Relaxed crystal structures

Cu5InO4 (P-3m1), relaxed in r2SCAN:
{"group": "P-3m1", "cell": {"a": 3.144, "c": 14.622}, "sites": [["Cu", "1a", 0, 0, 0], ["Cu", "2d", "1/3", "2/3", 0.1094], ["Cu", "2d", "1/3", "2/3", 0.7128], ["In", "1b", 0, 0, 0.5], ["O", "2d", "1/3", "2/3", 0.2363], ["O", "2d", "1/3", "2/3", 0.579]]}

Cu5InO4 (P2/c), relaxed in r2SCAN:
{"group": "P2/c", "cell": {"a": 5.685, "b": 7.48, "c": 5.784, "beta": 96.06}, "sites": [["In", "2e", 0, 0.1308, 0.25], ["Cu", "2d", 0.5, 0, 0], ["Cu", "2c", 0, 0.5, 0], ["Cu", "2b", 0.5, 0.5, 0], ["Cu", "4g", 0.2673, 0.2567, 0.7372], ["O", "4g", 0.1968, 0.087, 0.9605], ["O", "4g", 0.2352, 0.3444, 0.4276]]}

Cu5InO4 (P21/c), relaxed in r2SCAN:
{"group": "P2_1/c", "cell": {"a": 28.187, "b": 6.509, "c": 5.755, "beta": 91.98}, "sites": [["Cu", "4e", -0.0001, 0.1249, 0.2515], ["O", "4e", 0.0648, 0.1253, 0.2629], ["O", "4e", 0.0651, 0.6251, 0.2611], ["In", "4e", 0.1027, 0.124, 0.6015], ["In", "4e", 0.1029, 0.6243, 0.5994], ["O", "4e", 0.1409, 0.1282, 0.9468], ["O", "4e", 0.141, 0.6277, 0.9319], ["Cu", "4e", 0.2047, 0.088, 0.8939], ["Cu", "4e", 0.2046, 0.9157, 0.5075], ["O", "4e", 0.2541, 0.0005, 0.7091], ["Cu", "4e", 0.2836, 0.2516, 0.7008], ["Cu", "4e", 0.2836, 0.7493, 0.7263], ["O", "4e", 0.3145, 0.5004, 0.7187], ["Cu", "4e", 0.3555, 0.4982, 0.9749], ["Cu", "4e", 0.3556, 0.5022, 0.4766], ["O", "4e", 0.3961, 0.4999, 0.2325], ["Cu", "4e", 0.4277, 0.2498, 0.2381], ["Cu", "4e", 0.4277, 0.75, 0.2375], ["O", "4e", 0.4594, -0.0001, 0.2431], ["Cu", "2b", 0.5, 0, 0], ["Cu", "2d", 0.5, 0, 0.5]]}

Cu5InO4 (I222), relaxed in r2SCAN:
{"group": "I222", "cell": {"a": 5.667, "b": 4.089, "c": 23.6}, "sites": [["In", "4i", 0, 0, 0.2424], ["Cu", "4f", 0.2497, 0, 0.5], ["Cu", "4i", 0, 0, 0.068], ["Cu", "4j", 0, 0.5, 0.5678], ["Cu", "8k", 0.2448, 0.535, 0.1339], ["O", "8k", 0.2499, 0.2856, 0.0688], ["O", "8k", 0.2582, 0.728, 0.2037]]}

Cu5InO4 (P2/c), relaxed in r2SCAN:
{"group": "P2/c", "cell": {"a": 5.855, "b": 30.706, "c": 5.787, "beta": 79.77}, "sites": [["In", "2e", 0, 0.0258, 0.25], ["In", "2e", 0, 0.9186, 0.25], ["In", "2e", 0, 0.1321, 0.25], ["In", "2e", 0, 0.8092, 0.25], ["Cu", "2f", 0.5, 0.9725, 0.25], ["Cu", "2f", 0.5, 0.0802, 0.25], ["Cu", "2f", 0.5, 0.8671, 0.25], ["Cu", "2f", 0.5, 0.1694, 0.25], ["O", "4g", 0.1874, 0.0275, 0.8786], ["O", "4g", 0.1874, 0.0789, 0.3792], ["O", "4g", 0.1878, 0.1348, 0.8807], ["O", "4g", 0.2003, 0.18, 0.4085], ["O", "4g", 0.216, 0.2453, 0.8826], ["Cu", "4g", 0.2167, 0.2248, 0.1853], ["Cu", "4g", -0.0231, 0.2847, 0.989], ["Cu", "4g", 0.449, 0.2836, 0.966], ["O", "4g", 0.7042, 0.3166, 0.0267], ["Cu", "4g", 0.7433, 0.3539, 0.2653], ["Cu", "4g", 0.7431, 0.3527, 0.7663], ["O", "4g", 0.761, 0.3904, 0.5137], ["Cu", "4g", 0.0117, 0.4265, 0.5028], ["Cu", "4g", 0.5125, 0.4271, 0.5044], ["O", "4g", 0.2609, 0.463, 0.4963], ["Cu", "4g", 0.2545, 0.5004, 0.2492]]}

Cu5InO4 (P2/c), relaxed in r2SCAN:
{"group": "P2/c", "cell": {"a": 5.702, "b": 30.763, "c": 5.813, "beta": 96.31}, "sites": [["In", "2e", 0, 0.0246, 0.25], ["In", "2e", 0, 0.9198, 0.25], ["In", "2e", 0, 0.1302, 0.25], ["In", "2e", 0, 0.8115, 0.25], ["Cu", "4g", 0.5, 0.0524, -0.0005], ["Cu", "4g", 0.4895, 0.1527, -0.0159], ["O", "4g", 0.1958, 0.0282, 0.9429], ["O", "4g", 0.1961, 0.0765, 0.4421], ["O", "4g", 0.1821, 0.1333, 0.9437], ["O", "4g", 0.2145, 0.1777, 0.4706], ["O", "4g", 0.2097, 0.24, 0.9397], ["Cu", "4g", 0.2684, 0.2193, 0.2466], ["Cu", "4g", -0.0152, 0.2808, 1.0015], ["Cu", "4g", 0.4688, 0.2769, 0.9807], ["O", "4g", 0.7221, 0.3153, 0.0131], ["Cu", "4g", 0.7459, 0.3521, 0.2627], ["Cu", "4g", 0.745, 0.3518, 0.7645], ["O", "4g", 0.758, 0.3883, 0.5147], ["Cu", "4g", 0.005, 0.426, 0.5008], ["Cu", "4g", 0.5051, 0.4257, 0.5011], ["O", "4g", 0.254, 0.4635, 0.4915], ["Cu", "4g", 0.252, 0.5, 0.2414]]}

Cu5InO4 (P21/c), relaxed in r2SCAN:
{"group": "P2_1/c", "cell": {"a": 30.283, "b": 5.659, "c": 5.869, "beta": 89.44}, "sites": [["O", "4e", 0.0265, 0.8437, 0.153], ["In", "4e", 0.0369, 0.0089, 0.7933], ["O", "4e", 0.066, 0.302, 0.013], ["In", "4e", 0.0931, -0.0229, 0.242], ["O", "4e", 0.1028, 0.6345, 0.3831], ["O", "4e", 0.1628, 0.0727, 0.2723], ["Cu", "4e", 0.142, 0.3932, 0.2943], ["Cu", "4e", 0.2019, 0.008, 0.5072], ["Cu", "4e", 0.2051, 0.0076, 0.0448], ["O", "4e", 0.2365, 0.9789, 0.7683], ["Cu", "4e", 0.2742, 0.2339, 0.7627], ["Cu", "4e", 0.2746, 0.729, 0.7633], ["O", "4e", 0.3138, 0.4819, 0.7601], ["Cu", "4e", 0.3502, 0.4984, 0.5089], ["Cu", "4e", 0.3502, 0.4983, 0.0077], ["O", "4e", 0.3865, 0.5071, 0.2564], ["Cu", "4e", 0.4249, 0.2561, 0.2541], ["Cu", "4e", 0.4251, 0.7563, 0.2541], ["O", "4e", 0.4636, 0.0065, 0.2519], ["Cu", "2b", 0.5, 0, 0], ["Cu", "2d", 0.5, 0, 0.5]]}

Cu5InO4 (C2/c), relaxed in r2SCAN:
{"group": "C2/c", "cell": {"a": 11.169, "b": 7.754, "c": 5.785, "beta": 100.08}, "sites": [["In", "4e", 0, 0.1177, 0.25], ["Cu", "4b", 0, 0.5, 0], ["Cu", "8f", 0.2639, 0.9686, 0.0508], ["Cu", "8f", 0.1245, 0.2514, 0.7698], ["O", "8f", 0.1127, 0.0769, 0.9908], ["O", "8f", 0.1042, 0.3227, 0.4514]]}

Cu5InO4 (P-1), relaxed in r2SCAN:
{"group": "P-1", "cell": {"a": 5.987, "b": 30.065, "c": 5.776, "alpha": 90.94, "beta": 96.63, "gamma": 85.49}, "sites": [["In", "2i", 0.9535, 0.0263, 0.2454], ["In", "2i", 0.8587, 0.0801, 0.7364], ["In", "2i", 0.7812, 0.1333, 0.2331], ["In", "2i", 0.7111, 0.1891, 0.7175], ["O", "2i", 0.1211, 0.0359, 0.9346], ["O", "2i", 0.7854, 0.0177, 0.5577], ["O", "2i", 0.0361, 0.087, 0.4299], ["O", "2i", 0.6944, 0.0713, 0.0514], ["O", "2i", 0.9492, 0.1404, 0.9213], ["O", "2i", 0.6036, 0.126, 0.5396], ["O", "2i", 0.9118, 0.1866, 0.4449], ["O", "2i", 0.5223, 0.1766, 0.0026], ["O", "2i", 0.8951, 0.2455, 0.9049], ["O", "2i", 0.4562, 0.2411, 0.5325], ["Cu", "1f", 0.5, 0, 0.5], ["Cu", "2i", 0.4061, 0.0545, 0.9926], ["Cu", "2i", 0.3209, 0.106, 0.4897], ["Cu", "2i", 0.2418, 0.1552, 0.9551], ["Cu", "2i", 0.951, 0.2236, 0.2099], ["Cu", "2i", 0.4303, 0.2177, 0.2271], ["Cu", "2i", 0.6557, 0.284, 0.9727], ["Cu", "2i", 0.1461, 0.2783, 0.96], ["Cu", "2i", 0.6614, 0.2821, 0.4789], ["Cu", "2i", 0.1871, 0.2767, 0.4958], ["O", "2i", 0.3835, 0.3157, 1.0032], ["O", "2i", 0.9155, 0.3135, 0.4647], ["Cu", "2i", 0.373, 0.3521, 0.2607], ["Cu", "2i", 0.3711, 0.3531, 0.7518], ["Cu", "2i", 0.8995, 0.3509, 0.2169], ["Cu", "2i", 0.8974, 0.3514, 0.7142], ["O", "2i", 0.3466, 0.3922, 0.5047], ["O", "2i", 0.8953, 0.3888, 0.9694], ["Cu", "2i", 0.5849, 0.4275, 0.5056], ["Cu", "2i", 0.0788, 0.4292, 0.4957], ["Cu", "2i", 0.6392, 0.4252, 0.9913], ["Cu", "2i", 0.1451, 0.4214, 0.9972], ["O", "2i", 0.8093, 0.4657, 0.4869], ["O", "2i", 0.3775, 0.4593, 1.0272], ["Cu", "2i", 0.712, 0.5066, 0.2475], ["Cu", "2i", 0.3016, 0.4937, 0.295], ["Cu", "1c", 0, 0.5, 0]]}

Cu5InO4 (P2/c), relaxed in r2SCAN+rVV10:
{"group": "P2/c", "cell": {"a": 5.683, "b": 30.655, "c": 5.783, "beta": 96.26}, "sites": [["In", "2e", 0, 0.0247, 0.25], ["In", "2e", 0, 0.9198, 0.25], ["In", "2e", 0, 0.1303, 0.25], ["In", "2e", 0, 0.8116, 0.25], ["Cu", "4g", 0.5001, 0.0524, -0.0005], ["Cu", "4g", 0.4904, 0.1527, -0.0155], ["O", "4g", 0.1963, 0.028, 0.9428], ["O", "4g", 0.1966, 0.0767, 0.442], ["O", "4g", 0.183, 0.1332, 0.9434], ["O", "4g", 0.2138, 0.178, 0.4702], ["O", "4g", 0.2119, 0.2398, 0.9365], ["Cu", "4g", 0.269, 0.2196, 0.246], ["Cu", "4g", -0.0123, 0.2807, 0.0013], ["Cu", "4g", 0.4706, 0.2767, 0.98], ["O", "4g", 0.7239, 0.315, 0.0151], ["Cu", "4g", 0.7464, 0.3521, 0.2641], ["Cu", "4g", 0.7456, 0.3515, 0.7658], ["O", "4g", 0.7582, 0.3882, 0.5166], ["Cu", "4g", 0.0049, 0.426, 0.5006], ["Cu", "4g", 0.505, 0.4256, 0.501], ["O", "4g", 0.254, 0.4634, 0.4897], ["Cu", "4g", 0.2518, 0.5001, 0.24]]}

Cu5InO4 (P21/c), relaxed in r2SCAN+rVV10:
{"group": "P2_1/c", "cell": {"a": 28.072, "b": 6.503, "c": 5.708, "beta": 91.97}, "sites": [["Cu", "4e", 0, 0.1249, 0.252], ["O", "4e", 0.065, 0.1256, 0.2629], ["O", "4e", 0.0652, 0.625, 0.2605], ["In", "4e", 0.1032, 0.1239, 0.6018], ["In", "4e", 0.1031, 0.6242, 0.5992], ["O", "4e", 0.1415, 0.1282, 0.9476], ["O", "4e", 0.1415, 0.6281, 0.9318], ["Cu", "4e", 0.2055, 0.0875, 0.897], ["Cu", "4e", 0.2053, 0.9145, 0.5047], ["O", "4e", 0.2546, 0, 0.7089], ["Cu", "4e", 0.2836, 0.2516, 0.6996], ["Cu", "4e", 0.2836, 0.7486, 0.7271], ["O", "4e", 0.3143, 0.5001, 0.7185], ["Cu", "4e", 0.3557, 0.4978, 0.9746], ["Cu", "4e", 0.3557, 0.5022, 0.4764], ["O", "4e", 0.3965, 0.5, 0.2324], ["Cu", "4e", 0.4277, 0.2499, 0.2381], ["Cu", "4e", 0.4277, 0.75, 0.2373], ["O", "4e", 0.459, 0, 0.2431], ["Cu", "2b", 0.5, 0, 0], ["Cu", "2d", 0.5, 0, 0.5]]}

Cu5InO4 (Pbcn), relaxed in r2SCAN:
{"group": "Pbcn", "cell": {"a": 22.42, "b": 7.876, "c": 5.637}, "sites": [["Cu", "8d", 0.0501, 0.0265, 0.1483], ["Cu", "8d", 0.1182, 0.2498, 0.909], ["Cu", "8d", 0.1694, 0.0305, 0.6107], ["Cu", "8d", 0.1889, 0.4966, 0.1478], ["Cu", "8d", 0.247, 0.2497, 0.8898], ["In", "8d", 0.057, 0.3777, 0.4488], ["O", "4c", 0, 0.2022, 0.25], ["O", "4c", 0, 0.5607, 0.25], ["O", "8d", 0.1004, 0.1603, 0.6055], ["O", "8d", 0.1109, 0.4216, 0.1378], ["O", "8d", 0.237, 0.1028, 0.1423]]}
